CuAl2S3Br (Cm)

This crystal was modelled from CuGa2S3Br (Cm; itself a constructed crystal) by replacing Ga by Al.

How was it computed?
The geometry is from r2SCAN (our DFT code, 500 eV cutoff) under symmetry constraints. Single-point runs followed with the hybrid HSE06 (our DFT code). Values from PBEsol (our DFT code) follow a separate relaxation.

Computing times, on virtual CPUs of a shared Intel Xeon server
Method | k-points | One run
r2SCAN (our DFT code) | 7×7×4 | 1.7 min on 1 CPU
PBEsol (our DFT code) | 7×7×4 | 77 s on 1 CPU
SCAN+rVV10 (VASP) | 7×7×4 | not given
r2SCAN+D3(BJ) (our DFT code) | 7×7×4 | 2.9 min on 2 CPUs
HSE06 (our DFT code) | 4×4×2 | 65 s on 1 CPU
DD-PBE0 (our DFT code) | 4×4×2 | 75 s on 1 CPU
One run is the wall time to compute the 7-atom cell from scratch, at fixed geometry with those k-points, plus any analysis of its bands, orbitals and charges, which differs between methods. One run of DD-PBE0 (our DFT code) leaves out the run for its permittivity.

The formation energy's elemental references include the Br2 molecule and the S8 molecule.

Where are the atoms?
{"space_group": "Cm (No. 8)", "abc_angstrom": [12.448, 3.696, 6.611], "angles": [90, 99.02, 90], "sites": [["S", "2a", 0.4501, 0, 0.7992], ["S", "2a", 0.703, 0, 0.5583], ["S", "2a", 0.9602, 0, 0.3156], ["Cu", "2a", 0.9995, 0, 0.9933], ["Al", "2a", 0.267, 0, 0.7439], ["Al", "2a", 0.5147, 0, 0.4942], ["Br", "2a", 0.2092, 0, 0.0575]]}

Cu has 1 Br at 2.58 and 3 S at 2.26 to 2.28 Å.

What does the calculation predict?
Property | r2SCAN | HSE06 | PBEsol
Band gap (eV) | 2.18 | 3.08 | 1.70
Formation energy (eV/atom) | −1.115 | n/a | −0.947
Volume per atom (Å³) | 21.46 | n/a | 20.95
Mean static permittivity | 6.8 | n/a | 7.6
Bulk modulus (GPa) | n/a | n/a | 47
Harmonic-mean electron mass (m_e) | n/a | n/a | 0.262

In r2SCAN the valence edge is mainly Cu d and S p.

What is known of its stability?
At 0 K, r2SCAN finds no imaginary vibration at the zone centre.